Relaxed structures from a DFT study of interstitial H in amorphous Ga-Zn oxide (Ga:Zn = 1:5)

They can include metastable forms and reference structures, such as a clean host or a free molecule. Learned potentials proposed many of the starting structures, and made any amorphous part.

A periodic cell (Ga12HO78Zn60, charge +1), relaxed in r2SCAN:
151
Lattice="12.4148 0 0 0 12.4148 0 0 0 12.4148" pbc="T T T"
Ga 0.392 11.423 0.249
Zn 11.028 8.285 0.251
Zn 9.063 6.01 0.75
O 1.646 4.782 0.929
O 9.291 7.897 1.039
Zn 10.79 1.421 1.06
O 4.664 5.151 1.229
O 0.168 7.81 1.208
Zn 5.588 0.295 1.312
O 10.884 5.07 1.335
Zn 7.507 9.423 1.316
O 5.881 8.214 1.408
O 3.679 0.756 1.608
Zn 6.859 3.369 1.604
O 9.88 12.123 1.644
O 7.568 5.184 1.687
Zn 0.377 6.053 1.735
O 6.931 1.52 1.95
O 6.332 11.075 1.956
Ga 3.061 5.093 2.068
Zn 5.992 6.381 2.058
O 0.554 11.006 2.067
Zn 0.566 9.08 2.503
Zn 2.437 11.62 2.535
Zn 8.042 11.911 2.693
O 11.375 2.222 2.801
Ga 11.129 4.072 2.928
Zn 9.416 8.292 2.944
Zn 5.236 9.723 2.864
O 2.439 6.521 2.997
Zn 11.092 11.227 2.975
O 8.41 9.968 3.09
Ga 3.53 1.707 3.233
O 3.399 10.136 3.229
O 3.372 3.664 3.348
O 0.233 4.964 3.467
O 11.002 9.33 3.495
Zn 8.193 4.965 3.582
O 2.133 0.687 3.765
Zn 6.877 1.75 3.944
O 6.742 3.7 3.878
O 5.233 5.95 3.945
Zn 0.423 1.44 4.047
O 8.423 6.873 3.964
O 9.774 4.027 4.136
O 8.408 0.655 4.28
Zn 10.159 1.468 4.318
O 4.932 1.813 4.43
O 0.971 8.588 4.37
Ga 5.047 4.044 4.502
Zn 1.745 4.126 4.492
Zn 0.792 6.608 4.462
Zn 3.593 6.843 4.496
O 6.085 8.972 4.522
O 11.558 12.389 4.458
Zn 6.608 7.117 4.806
Zn 2.54 9.653 4.845
Zn 7.844 9.847 4.93
Ga 11.685 8.87 5.136
O 1.014 2.687 5.434
O 11.452 7.065 5.464
Zn 9.468 6.967 5.593
O 2.148 5.712 5.674
O 3.539 8.228 5.851
Zn 10.23 3.896 6.041
Zn 0.089 11.658 5.984
Zn 5.051 9.404 6.085
Zn 4.945 1.147 6.299
O 10.072 2.009 6.279
H 0.19 3.656 6.329
O 4.546 4.102 6.258
O 8.86 8.676 6.286
Zn 8.419 0.65 6.368
O 1.727 10.541 6.405
O 7.883 11.109 6.428
O 4.986 11.388 6.465
O 11.509 9.98 6.584
O 6.754 6.537 6.655
O 6.747 1.471 6.943
O 11.992 4.192 6.924
O 9.641 5.528 6.879
Zn 1.688 1.834 7.069
Zn 2.822 4.505 7.138
Zn 2.52 7.194 7.123
Zn 11.744 6.157 7.199
Zn 9.637 10.289 7.268
Zn 3.162 11.427 7.263
O 0.269 0.549 7.356
O 3.354 0.96 7.397
Zn 5.353 5.45 7.46
Zn 7.539 8.101 7.62
Ga 6.459 11.203 7.596
Ga 11.04 1.218 7.706
Zn 8.027 5.316 7.653
Zn 0.703 9.497 7.733
O 6.018 9.307 7.83
O 9.755 12.327 7.819
O 0.778 7.496 7.866
O 3.685 6.079 8.222
O 1.864 3.416 8.375
Zn 6.684 2.571 8.496
O 6.699 4.595 8.735
Zn 12.363 3.916 8.945
O 11.582 5.773 9.157
O 3.576 10.95 9.187
Zn 3.888 0.449 9.336
O 11.381 2.148 9.314
O 8.229 7.285 9.307
O 9.524 9.926 9.272
O 6.857 11.732 9.302
Zn 4.892 9.455 9.412
Zn 8.775 11.848 9.417
O 4.99 2.067 9.476
Zn 3.253 2.93 9.653
O 0.647 9.391 9.679
Ga 0.295 7.295 9.755
Zn 9.931 6.44 9.969
Zn 3.54 6.67 10.047
O 7.919 2.207 10.082
Zn 7.091 5.976 10.212
Zn 11.197 9.751 10.19
Zn 8.164 9.043 10.346
Zn 9.846 1.799 10.47
Zn 2.356 9.98 10.54
O 2.443 1.323 10.583
O 1.648 6.441 10.66
O 3.693 8.511 10.682
Zn 0.537 1.664 10.789
O 11.145 7.789 10.76
O 6.291 9.23 10.786
O 9.767 12.388 10.941
Zn 6.183 1.674 10.981
O 0.317 3.719 11.043
O 3.413 4.314 11.019
O 5.415 6.288 11.081
Zn 6.48 11.115 11.219
O 8.793 5.427 11.263
Zn 8.205 3.603 11.427
Ga 1.712 4.831 11.524
O 5.303 0.125 11.755
Ga 4.979 4.683 11.902
Zn 5.193 8.136 11.996
Zn 3.223 0.36 12.091
O 6.29 3.405 12.059
O 8.216 10.315 12.107
O 2.093 11.15 12.056
Zn 11.251 4.02 12.189
O 11.327 10.319 12.152
O 9.867 2.713 12.255
O 12.29 0.755 12.378
Ga 9.724 11.317 12.379

A periodic cell (Ga12HO78Zn60, charge +1), relaxed in HSE06:
151
Lattice="12.4148 0 0 0 12.4148 0 0 0 12.4148" pbc="T T T"
Zn 11.049 8.279 0.248
Ga 0.391 11.421 0.246
Zn 9.066 6.006 0.743
O 1.662 4.781 0.921
O 9.315 7.884 1.033
Zn 10.788 1.414 1.068
O 4.669 5.146 1.228
O 0.181 7.804 1.21
Zn 5.596 0.302 1.317
O 10.897 5.061 1.331
Zn 7.485 9.444 1.324
O 5.87 8.223 1.405
O 3.685 0.761 1.614
Zn 6.821 3.392 1.611
O 9.885 12.112 1.643
O 7.569 5.196 1.687
Zn 0.39 6.045 1.73
O 6.919 1.543 1.949
O 6.33 11.086 1.981
Ga 3.069 5.089 2.063
Zn 5.989 6.39 2.053
O 0.562 10.999 2.057
Zn 0.583 9.074 2.498
Zn 2.44 11.628 2.538
Zn 8.05 11.901 2.707
O 11.368 2.227 2.807
Ga 11.132 4.073 2.924
Zn 9.414 8.291 2.929
Zn 5.225 9.731 2.876
O 2.44 6.506 2.995
Zn 11.114 11.224 2.972
O 8.403 9.957 3.092
Ga 3.535 1.711 3.232
O 3.387 10.14 3.237
O 3.38 3.665 3.342
O 0.232 4.966 3.463
O 11.001 9.33 3.492
Zn 8.196 4.969 3.573
O 2.132 0.704 3.749
Zn 6.875 1.762 3.932
O 6.733 3.712 3.871
O 5.233 5.957 3.943
O 8.421 6.876 3.972
Zn 0.427 1.45 4.052
O 9.784 4.053 4.129
O 8.402 0.659 4.279
Zn 10.162 1.447 4.327
O 4.929 1.816 4.429
O 0.961 8.579 4.365
Zn 1.75 4.135 4.479
Ga 5.046 4.05 4.499
Zn 0.779 6.602 4.473
Zn 3.587 6.835 4.495
O 6.081 8.971 4.53
O 11.572 12.39 4.454
Zn 6.609 7.117 4.808
Zn 2.525 9.642 4.849
Zn 7.842 9.832 4.937
Ga 11.68 8.867 5.125
O 1.029 2.7 5.434
O 11.448 7.072 5.47
Zn 9.467 6.961 5.598
O 2.141 5.714 5.673
O 3.533 8.229 5.847
Zn 10.24 3.896 6.028
Zn 0.082 11.657 5.997
Zn 5.053 9.389 6.095
O 4.54 4.118 6.246
Zn 4.951 1.132 6.294
O 10.072 2.011 6.277
H 0.197 3.661 6.328
O 8.857 8.67 6.292
Zn 8.408 0.649 6.371
O 1.725 10.54 6.411
O 7.884 11.103 6.432
O 4.989 11.377 6.476
O 11.507 9.975 6.57
O 6.747 6.538 6.658
O 6.747 1.488 6.934
O 11.997 4.189 6.917
O 9.64 5.517 6.879
Zn 1.686 1.835 7.072
Zn 2.821 4.511 7.138
Zn 2.521 7.188 7.118
Zn 11.741 6.151 7.203
Zn 9.638 10.282 7.269
Zn 3.163 11.423 7.267
O 0.258 0.561 7.352
O 3.353 0.953 7.391
Zn 5.351 5.443 7.464
Zn 8.016 5.319 7.633
Zn 7.539 8.095 7.626
Ga 6.463 11.183 7.595
Ga 11.032 1.225 7.705
Zn 0.692 9.489 7.726
O 6.016 9.3 7.836
O 9.755 12.333 7.814
O 0.779 7.494 7.868
O 3.683 6.082 8.222
O 1.871 3.415 8.375
Zn 6.684 2.564 8.505
O 6.703 4.595 8.73
Zn 12.361 3.911 8.941
O 11.583 5.771 9.158
O 3.575 10.952 9.189
Zn 3.875 0.457 9.326
O 11.37 2.152 9.31
O 8.227 7.287 9.316
O 9.524 9.92 9.273
O 6.865 11.72 9.293
Zn 4.892 9.469 9.422
Zn 8.786 11.836 9.409
O 4.986 2.07 9.477
Zn 3.25 2.933 9.668
Ga 0.296 7.291 9.749
O 0.643 9.388 9.671
Zn 9.932 6.443 9.972
Zn 3.535 6.667 10.05
O 7.918 2.208 10.087
Zn 7.096 5.964 10.208
Zn 11.198 9.744 10.194
Zn 8.158 9.042 10.356
Zn 9.844 1.788 10.475
Zn 2.351 9.976 10.537
O 2.452 1.324 10.593
O 1.641 6.438 10.659
O 3.688 8.508 10.676
Zn 0.548 1.668 10.808
O 11.154 7.786 10.754
O 6.285 9.246 10.794
O 9.749 12.382 10.948
Zn 6.17 1.694 10.986
O 0.326 3.717 11.047
O 3.416 4.329 11.02
O 5.421 6.29 11.083
Zn 6.491 11.131 11.211
O 8.798 5.415 11.258
Zn 8.21 3.592 11.437
Ga 1.714 4.833 11.521
O 5.314 0.133 11.764
Ga 4.98 4.695 11.9
Zn 5.188 8.142 11.988
O 2.086 11.153 12.049
Zn 3.233 0.35 12.097
O 6.288 3.422 12.058
O 8.216 10.316 12.115
O 11.327 10.323 12.149
Zn 11.251 4.013 12.185
O 9.875 2.707 12.254
O 12.286 0.747 12.38
Ga 9.724 11.311 12.381

A periodic cell (Ga12O78Zn60), relaxed in r2SCAN:
150
Lattice="12.4148 0 0 0 12.4148 0 0 0 12.4148" pbc="T T T"
Zn 11.004 8.284 0.249
Ga 0.378 11.425 0.224
Zn 9.011 6.015 0.752
Zn 10.799 1.429 1.038
O 1.576 4.732 0.968
O 9.265 7.899 1.04
O 4.519 5.331 1.174
O 0.124 7.786 1.227
Zn 5.547 0.285 1.333
O 10.841 5.068 1.308
Zn 7.509 9.423 1.296
O 5.894 8.21 1.388
O 3.66 0.749 1.604
Zn 6.844 3.339 1.64
O 9.877 12.137 1.625
O 7.528 5.175 1.698
Zn 0.344 6.03 1.764
O 6.962 1.472 1.918
O 6.32 11.065 1.948
O 0.525 10.993 2.032
Ga 2.993 4.998 2.143
Zn 5.934 6.377 2.055
Zn 2.492 11.524 2.406
Zn 0.544 9.088 2.483
Zn 8.036 11.924 2.663
O 11.402 2.227 2.767
Ga 11.068 4.065 2.89
Zn 9.401 8.295 2.949
Zn 5.247 9.685 2.85
O 2.394 6.49 3.013
Zn 11.089 11.244 2.966
O 8.4 9.975 3.078
O 3.578 3.571 3.205
O 3.395 10.032 3.166
Ga 3.442 1.673 3.305
O 10.98 9.347 3.493
Zn 8.161 4.933 3.599
O 0.08 5.007 3.554
O 2.136 0.477 3.705
O 6.705 3.653 3.849
Zn 6.82 1.69 3.913
O 5.226 5.955 3.944
Zn 0.488 1.392 3.964
O 8.427 6.844 3.959
O 9.722 3.92 4.115
O 8.405 0.673 4.271
Zn 10.153 1.522 4.294
O 11.543 0.007 4.439
O 4.922 1.669 4.438
Ga 4.995 4.035 4.437
Zn 0.846 6.674 4.386
O 0.968 8.647 4.35
Zn 3.566 6.799 4.518
O 6.087 8.964 4.526
Zn 6.608 7.111 4.801
Zn 2.568 9.666 4.834
Zn 7.833 9.855 4.921
Ga 11.686 8.903 5.13
O 1.477 2.504 5.194
Zn 0.833 4.23 5.253
O 11.464 7.109 5.464
Zn 9.487 6.982 5.58
O 2.102 5.768 5.727
O 3.537 8.223 5.854
Zn 0.106 11.682 5.949
Zn 10.318 3.913 6.027
Zn 5.068 9.382 6.116
O 4.591 4.091 6.223
Zn 8.441 0.641 6.333
Zn 4.882 1.081 6.274
O 10.051 2.029 6.281
O 8.858 8.678 6.273
O 1.723 10.542 6.398
O 7.89 11.11 6.41
O 4.949 11.358 6.454
O 11.507 10.016 6.578
O 6.74 6.554 6.66
O 12.069 4.297 6.802
O 9.621 5.525 6.842
Zn 1.698 1.848 6.996
O 6.688 1.192 7.092
Zn 2.869 4.471 7.069
Zn 2.498 7.19 7.138
Zn 11.728 6.192 7.203
O 0.265 0.584 7.316
Zn 9.627 10.295 7.252
Zn 3.146 11.411 7.291
O 3.343 0.941 7.445
Zn 5.351 5.446 7.445
Zn 8.014 5.3 7.613
Zn 7.531 8.126 7.611
Ga 6.459 11.357 7.568
Ga 11.035 1.23 7.688
Zn 0.691 9.519 7.742
O 6.049 9.365 7.834
O 9.755 12.335 7.817
O 0.764 7.526 7.904
O 3.686 6.063 8.218
O 1.88 3.417 8.329
Zn 6.652 2.499 8.518
O 6.704 4.539 8.688
Zn 12.374 3.933 8.806
O 11.567 5.772 9.166
O 3.574 10.951 9.21
O 11.361 2.189 9.279
O 8.215 7.271 9.294
O 9.519 9.916 9.258
O 6.867 11.705 9.332
Zn 3.863 0.456 9.363
Zn 4.916 9.472 9.401
Zn 8.775 11.841 9.413
O 4.965 2.08 9.516
Zn 3.223 2.944 9.646
O 0.642 9.427 9.694
Ga 0.283 7.287 9.771
Zn 9.913 6.436 9.965
Zn 3.523 6.66 10.038
O 7.887 2.205 10.12
Zn 7.079 5.935 10.17
Zn 11.188 9.754 10.179
Zn 8.14 9.047 10.314
Zn 9.827 1.814 10.445
O 2.417 1.332 10.587
Zn 2.366 9.978 10.551
O 1.636 6.45 10.694
O 3.698 8.505 10.66
Zn 0.513 1.704 10.766
O 11.129 7.791 10.76
O 6.288 9.223 10.802
O 9.803 12.395 10.91
Zn 6.144 1.69 11.032
O 0.301 3.736 11.015
O 3.378 4.306 11.037
O 5.412 6.267 11.041
Zn 6.467 11.117 11.232
O 8.767 5.418 11.262
Zn 8.172 3.598 11.467
Ga 1.687 4.832 11.56
O 5.282 0.121 11.763
Ga 4.933 4.708 11.931
Zn 5.189 8.105 11.981
Zn 3.195 0.396 12.109
O 6.242 3.42 12.111
Zn 11.229 4.04 12.147
O 8.214 10.337 12.096
O 11.312 10.316 12.139
O 2.098 11.146 12.08
O 9.859 2.714 12.24
O 12.287 0.758 12.348
Ga 9.721 11.336 12.36

A periodic cell (Ga12HO78Zn60, net moment 1 μB), relaxed in r2SCAN:
151
Lattice="12.4148 0 0 0 12.4148 0 0 0 12.4148" pbc="T T T"
Zn 11.049 8.263 0.182
Ga 0.403 11.415 0.233
Zn 9.156 6.01 0.791
Zn 10.74 1.429 0.893
O 1.656 4.846 0.978
O 9.28 7.932 0.977
O 4.646 5.313 1.232
Zn 5.383 0.305 1.279
O 11 5.08 1.281
O 0.109 7.891 1.311
Zn 7.545 9.47 1.255
O 3.521 0.595 1.442
O 5.958 8.233 1.397
O 9.76 12.19 1.565
Zn 6.901 3.359 1.659
O 7.692 5.152 1.72
Zn 0.336 6.093 1.684
O 6.321 11.075 1.849
O 6.822 1.469 1.917
Zn 6.157 6.383 2.006
Ga 3.07 5.046 2.148
O 0.661 11.194 2.079
Zn 0.43 9.292 2.528
Zn 2.747 11.672 2.547
Zn 7.877 12.16 2.486
O 11.534 2.084 2.577
Ga 11.266 3.929 2.728
Zn 5.32 9.728 2.845
Zn 9.412 8.261 2.884
O 2.55 6.562 3.038
Zn 0.285 0.578 3.082
O 8.525 10.116 3.086
Zn 10.306 11.075 3.215
O 3.615 3.719 3.333
O 3.485 10.072 3.277
O 0.212 4.892 3.534
O 10.98 9.252 3.525
Zn 8.31 4.877 3.74
O 2.027 0.623 3.823
O 6.717 3.679 3.8
Zn 6.654 1.707 3.939
O 9.847 3.653 3.851
O 5.4 6.133 3.892
O 8.476 6.882 3.87
Ga 3.102 2.055 4.14
O 8.316 0.718 4.208
Zn 10.11 1.558 4.164
Zn 3.859 7.267 4.187
Zn 1.033 6.627 4.318
O 0.992 8.626 4.343
O 11.321 12.284 4.33
Ga 5.094 4.297 4.398
O 6.168 8.992 4.517
O 4.834 1.616 4.593
Zn 6.788 7.155 4.881
Zn 2.531 9.728 4.878
Zn 7.894 9.879 4.919
Zn 0.77 4.053 5.201
Ga 11.726 8.808 5.154
O 11.472 7.027 5.505
O 2.161 2.823 5.562
Zn 9.546 6.945 5.559
O 3.62 8.27 5.791
Zn 0.068 11.729 5.821
Zn 10.31 3.832 5.861
O 8.939 5.127 5.885
O 1.747 5.762 5.951
Zn 5.153 9.417 6.121
O 10.01 1.969 6.215
O 4.697 4.281 6.17
Zn 8.464 0.642 6.268
O 8.92 8.64 6.277
Zn 4.949 1.062 6.404
O 1.735 10.644 6.392
O 7.949 11.107 6.407
O 11.552 10.017 6.526
O 5.002 11.36 6.492
O 11.968 4.145 6.728
O 6.797 6.645 6.762
Zn 2.888 4.348 6.88
Zn 12.321 6.111 7.027
O 0.247 0.683 7.122
O 6.759 1.184 7.136
Zn 2.669 7.166 7.067
Zn 1.753 1.811 7.222
Zn 9.7 10.302 7.239
Zn 3.194 11.404 7.342
Zn 8.06 5.231 7.486
Zn 5.37 5.541 7.468
O 3.413 0.913 7.574
Ga 11.03 1.266 7.632
Ga 6.525 11.354 7.587
Zn 7.638 8.18 7.694
Zn 0.726 9.583 7.713
O 9.833 12.305 7.799
O 0.967 7.634 7.889
O 6.114 9.375 7.852
O 3.727 6.075 8.25
O 1.898 3.48 8.359
Zn 6.684 2.515 8.531
H 9.397 5.198 8.5
O 6.731 4.574 8.67
Zn 12.392 3.929 8.796
O 11.715 5.836 8.951
O 11.372 2.199 9.234
O 9.534 9.9 9.24
O 3.632 10.936 9.229
O 6.935 11.716 9.335
O 8.233 7.333 9.435
Zn 4.956 9.46 9.409
Zn 8.837 11.837 9.383
Zn 3.971 0.45 9.478
O 5.003 2.152 9.542
Zn 3.252 2.991 9.657
Ga 0.342 7.349 9.702
O 0.621 9.44 9.666
Zn 9.981 6.372 9.769
Zn 6.944 6.041 9.972
O 7.914 2.268 10.097
Zn 3.495 6.651 10.051
Zn 11.192 9.754 10.179
Zn 9.827 1.829 10.406
Zn 8.191 9.075 10.414
O 2.398 1.369 10.534
Zn 2.379 9.926 10.497
O 1.615 6.484 10.715
O 11.141 7.742 10.685
O 3.727 8.483 10.662
Zn 0.499 1.755 10.787
O 6.301 9.247 10.827
O 9.874 12.399 10.87
O 0.264 3.787 11.007
Zn 6.2 1.746 11.057
O 3.391 4.362 11.063
O 5.458 6.287 11.085
Zn 6.479 11.147 11.215
O 9.301 5.3 11.324
Zn 8.2 3.708 11.403
Ga 1.667 4.849 11.56
O 5.319 0.162 11.671
Zn 11.011 4.234 11.899
O 2.03 11.093 11.941
Ga 4.962 4.722 11.955
Zn 5.206 8.13 12
Zn 3.033 0.382 12.06
O 6.325 3.485 12.104
O 8.257 10.345 12.057
O 9.834 2.712 12.194
O 11.326 10.304 12.165
O 12.304 0.741 12.327
Ga 9.755 11.352 12.328

A periodic cell (Ga12HO78Zn60, net moment 1 μB), relaxed in HSE06:
151
Lattice="12.4148 0 0 0 12.4148 0 0 0 12.4148" pbc="T T T"
Zn 11.078 8.275 0.205
Ga 0.403 11.422 0.239
Zn 9.157 6.004 0.784
Zn 10.736 1.423 0.895
O 1.667 4.847 0.971
O 9.312 7.915 0.982
O 4.644 5.301 1.234
Zn 5.392 0.308 1.28
O 11.001 5.066 1.282
O 0.14 7.881 1.318
Zn 7.535 9.495 1.266
O 3.532 0.597 1.442
O 5.957 8.246 1.395
O 9.754 12.185 1.56
Zn 6.858 3.374 1.663
O 7.681 5.16 1.707
Zn 0.337 6.078 1.684
O 6.816 1.484 1.926
O 6.331 11.089 1.874
Zn 6.144 6.394 1.995
Ga 3.069 5.045 2.149
O 0.662 11.197 2.077
Zn 0.456 9.289 2.526
Zn 7.882 12.182 2.487
O 11.515 2.089 2.581
Zn 2.747 11.693 2.555
Ga 11.262 3.929 2.735
Zn 9.418 8.256 2.881
Zn 5.315 9.747 2.857
O 2.547 6.549 3.045
Zn 0.28 0.585 3.084
O 8.535 10.104 3.086
Zn 10.316 11.067 3.204
O 3.623 3.723 3.332
O 3.483 10.092 3.286
O 0.208 4.893 3.527
O 10.992 9.249 3.514
Zn 8.317 4.877 3.699
O 2.023 0.655 3.807
O 6.713 3.697 3.803
Zn 6.65 1.724 3.939
O 9.852 3.672 3.866
O 5.397 6.141 3.884
O 8.489 6.868 3.88
Ga 3.108 2.067 4.143
O 8.31 0.726 4.212
Zn 10.106 1.551 4.174
Zn 3.85 7.254 4.198
Zn 1.028 6.63 4.325
O 0.998 8.63 4.34
O 11.324 12.279 4.325
Ga 5.092 4.313 4.395
O 6.171 8.997 4.52
O 4.83 1.613 4.595
Zn 6.792 7.16 4.864
Zn 2.531 9.725 4.885
Zn 7.895 9.883 4.918
Ga 11.734 8.815 5.139
Zn 0.775 4.066 5.2
O 11.483 7.041 5.494
O 2.162 2.831 5.555
Zn 9.559 6.957 5.56
O 3.615 8.268 5.794
Zn 0.059 11.731 5.835
Zn 10.317 3.817 5.87
O 8.993 5.152 5.951
O 1.749 5.766 5.951
Zn 5.157 9.401 6.126
O 10.011 1.961 6.218
O 4.687 4.298 6.158
Zn 8.457 0.639 6.275
O 8.917 8.642 6.271
Zn 4.953 1.037 6.398
O 1.734 10.643 6.397
O 7.952 11.103 6.411
O 11.553 10.012 6.512
O 5.005 11.345 6.503
O 11.979 4.148 6.724
O 6.775 6.646 6.74
Zn 2.879 4.347 6.873
Zn 12.301 6.114 7.026
O 0.242 0.694 7.12
O 6.757 1.187 7.132
Zn 2.654 7.165 7.071
Zn 1.754 1.816 7.213
Zn 9.704 10.291 7.24
Zn 3.194 11.399 7.345
Zn 8.006 5.215 7.465
Zn 5.351 5.551 7.462
O 3.406 0.907 7.561
Ga 11.027 1.264 7.635
Ga 6.53 11.332 7.586
Zn 7.628 8.165 7.673
Zn 0.717 9.576 7.706
O 9.841 12.3 7.798
O 0.951 7.626 7.894
O 6.114 9.367 7.855
O 3.727 6.1 8.256
O 1.902 3.479 8.361
H 9.457 5.112 8.382
Zn 6.679 2.5 8.541
O 6.721 4.579 8.671
Zn 12.385 3.931 8.789
O 11.668 5.834 8.953
O 11.357 2.204 9.227
O 9.548 9.886 9.244
O 3.631 10.937 9.23
O 6.949 11.698 9.323
O 8.241 7.304 9.402
Zn 4.954 9.469 9.417
Zn 8.853 11.816 9.377
Zn 3.947 0.457 9.461
O 4.994 2.147 9.539
Zn 3.247 2.992 9.67
Ga 0.333 7.341 9.695
O 0.626 9.448 9.652
Zn 9.985 6.417 9.839
Zn 6.942 6.04 9.974
O 7.909 2.265 10.1
Zn 3.484 6.658 10.058
Zn 11.208 9.756 10.193
Zn 9.822 1.819 10.405
Zn 8.186 9.067 10.393
O 2.406 1.368 10.546
Zn 2.373 9.926 10.497
O 1.603 6.472 10.702
O 11.178 7.762 10.712
O 3.724 8.485 10.668
Zn 0.513 1.762 10.807
O 6.305 9.249 10.822
O 9.858 12.394 10.879
O 0.268 3.785 11.014
Zn 6.182 1.753 11.056
O 3.392 4.372 11.065
O 5.466 6.286 11.097
Zn 6.498 11.15 11.203
O 9.286 5.286 11.319
Zn 8.198 3.681 11.421
Ga 1.667 4.85 11.558
O 5.336 0.156 11.68
Zn 11.007 4.222 11.903
O 2.021 11.094 11.941
Ga 4.958 4.729 11.955
Zn 5.206 8.14 11.995
Zn 3.049 0.361 12.064
O 6.313 3.489 12.104
O 8.26 10.336 12.061
O 9.836 2.704 12.19
O 11.328 10.317 12.174
O 12.299 0.74 12.329
Ga 9.75 11.345 12.328

A periodic cell (Ga12HO78Zn60, charge -1), relaxed in r2SCAN:
151
Lattice="12.4148 0 0 0 12.4148 0 0 0 12.4148" pbc="T T T"
Zn 11.065 8.252 0.168
Ga 0.415 11.403 0.232
Zn 9.168 6.014 0.803
Zn 10.757 1.429 0.882
O 1.666 4.867 0.981
O 9.298 7.939 0.975
O 4.656 5.34 1.222
Zn 5.381 0.31 1.284
O 11.016 5.08 1.286
O 0.112 7.895 1.325
Zn 7.539 9.473 1.257
O 3.516 0.595 1.444
O 5.963 8.23 1.397
Zn 6.916 3.355 1.648
O 9.771 12.194 1.57
O 7.708 5.148 1.725
Zn 0.333 6.094 1.693
O 6.834 1.459 1.902
O 6.309 11.074 1.859
Zn 6.188 6.384 2.013
Ga 3.084 5.062 2.143
O 0.662 11.19 2.083
O 11.589 2.089 2.536
Zn 0.415 9.294 2.549
Zn 2.749 11.67 2.549
Zn 7.879 12.155 2.485
Ga 11.281 3.919 2.724
Zn 9.414 8.275 2.883
Zn 5.317 9.727 2.857
Zn 0.291 0.581 3.077
O 2.573 6.565 3.057
O 8.521 10.132 3.093
Zn 10.301 11.087 3.226
O 3.614 3.713 3.309
O 3.474 10.063 3.277
O 0.213 4.902 3.538
O 10.976 9.265 3.541
O 2.029 0.616 3.829
O 9.859 3.605 3.824
O 6.694 3.659 3.756
Zn 8.306 4.854 3.766
O 8.463 6.911 3.844
Zn 6.646 1.696 3.925
O 5.414 6.131 3.89
Ga 3.094 2.061 4.134
O 8.308 0.716 4.21
Zn 10.102 1.573 4.173
Zn 3.891 7.283 4.19
Zn 1.048 6.619 4.325
O 11.315 12.307 4.329
Ga 5.09 4.294 4.377
O 0.972 8.61 4.363
O 6.162 8.987 4.522
O 4.824 1.602 4.579
Zn 6.802 7.144 4.903
Zn 2.518 9.715 4.879
Zn 7.898 9.861 4.931
Zn 0.736 4.051 5.218
Ga 11.698 8.79 5.177
O 2.148 2.832 5.548
O 11.428 7.018 5.534
Zn 9.496 6.901 5.566
O 8.818 5.088 5.782
O 3.622 8.276 5.795
Zn 0.056 11.733 5.82
Zn 10.241 3.859 5.886
O 1.722 5.76 5.969
O 4.68 4.28 6.14
Zn 5.169 9.403 6.143
O 9.987 1.978 6.227
Zn 8.46 0.643 6.271
O 8.926 8.636 6.28
Zn 4.945 1.055 6.39
O 1.729 10.655 6.38
O 7.953 11.108 6.41
O 11.548 10.026 6.529
O 5.004 11.355 6.487
O 11.927 4.134 6.72
O 6.802 6.678 6.783
Zn 2.886 4.36 6.882
Zn 12.302 6.114 7.046
O 0.237 0.696 7.109
O 6.747 1.164 7.145
Zn 2.666 7.168 7.068
Zn 1.749 1.815 7.208
Zn 9.695 10.298 7.252
Zn 3.195 11.4 7.328
Zn 5.392 5.531 7.431
Zn 8.149 5.23 7.541
O 3.404 0.912 7.553
Ga 11.022 1.28 7.631
Ga 6.528 11.376 7.591
Zn 7.651 8.18 7.725
Zn 0.728 9.6 7.718
O 9.837 12.308 7.809
O 0.985 7.665 7.889
O 6.127 9.398 7.865
O 3.733 6.062 8.228
O 1.9 3.472 8.354
Zn 6.67 2.539 8.515
H 9.429 5.11 8.532
O 6.664 4.547 8.636
Zn 12.391 3.936 8.793
O 11.795 5.829 8.971
O 11.383 2.195 9.242
O 3.629 10.942 9.219
O 9.53 9.906 9.252
O 6.938 11.729 9.344
Zn 4.968 9.477 9.417
Zn 8.841 11.835 9.392
Zn 3.962 0.448 9.461
O 4.994 2.129 9.535
O 8.204 7.355 9.473
Zn 3.253 2.985 9.655
Zn 9.974 6.324 9.75
Ga 0.36 7.328 9.701
O 0.627 9.473 9.666
Zn 6.918 6.019 9.895
Zn 3.514 6.66 10.025
O 7.912 2.28 10.092
Zn 11.193 9.731 10.171
Zn 9.822 1.839 10.401
Zn 8.188 9.065 10.444
O 2.394 1.355 10.527
Zn 2.38 9.927 10.49
O 3.732 8.491 10.646
O 1.653 6.495 10.731
O 11.164 7.739 10.681
Zn 0.499 1.753 10.779
O 6.29 9.28 10.855
O 9.862 12.411 10.884
Zn 6.205 1.754 11.044
O 0.28 3.779 11.029
O 3.396 4.325 11.083
O 5.448 6.289 11.056
Zn 6.485 11.168 11.226
Zn 8.209 3.728 11.383
O 9.328 5.298 11.354
Ga 1.68 4.854 11.561
O 5.322 0.178 11.683
Zn 11.018 4.238 11.899
Ga 4.971 4.732 11.947
Zn 5.213 8.123 11.992
O 2.05 11.08 11.957
Zn 3.043 0.379 12.054
O 6.333 3.494 12.099
O 8.263 10.352 12.072
O 9.843 2.71 12.191
O 11.334 10.302 12.167
O 12.313 0.724 12.313
Ga 9.768 11.353 12.333
